Relaxed crystal structures

Zr3TiPb2N2 (P3m1), relaxed in r2SCAN:
{"group": "P3m1", "cell": {"a": 3.326, "c": 14.432}, "sites": [["Zr", "1a", 0, 0, 0], ["Zr", "1a", 0, 0, 0.3449], ["Zr", "1b", "1/3", "2/3", 0.5159], ["Ti", "1b", "1/3", "2/3", 0.8513], ["Pb", "1a", 0, 0, 0.6886], ["Pb", "1b", "1/3", "2/3", 0.1731], ["N", "1c", "2/3", "1/3", 0.4309], ["N", "1c", "2/3", "1/3", 0.916]]}

Zr3N (Immm), no spin, relaxed in r2SCAN:
{"group": "Immm", "cell": {"a": 3.338, "b": 4.482, "c": 9.842}, "sites": [["Zr", "4i", 0, 0, 0.345], ["Zr", "2a", 0, 0, 0], ["N", "2d", 0.5, 0, 0.5]]}

Ce2ZrN3 (Immm), relaxed in r2SCAN:
{"group": "Immm", "cell": {"a": 3.414, "b": 4.884, "c": 10.515}, "sites": [["Ce", "4i", 0, 0, 0.3325], ["Zr", "2a", 0, 0, 0], ["N", "2d", 0.5, 0, 0.5], ["N", "4j", 0.5, 0, 0.1487]]}

Sc3Zr2C2N2 (R-3m), no spin, relaxed in r2SCAN:
{"group": "R-3m", "cell": {"a": 3.291, "c": 40.119}, "sites": [["Sc", "3a", 0, 0, 0], ["Sc", "6c", 0, 0, 0.2037], ["Zr", "6c", 0, 0, 0.3981], ["N", "6c", 0, 0, 0.1031], ["C", "6c", 0, 0, 0.298]]}

Tm4ZrN5 (I4/m), relaxed in r2SCAN:
{"group": "I4/m", "cell": {"a": 7.475, "c": 4.734}, "sites": [["Tm", "8h", 0.2004, 0.4001, 0], ["Zr", "2a", 0, 0, 0], ["N", "2b", 0, 0, 0.5], ["N", "8h", 0.0969, 0.7086, 0]]}
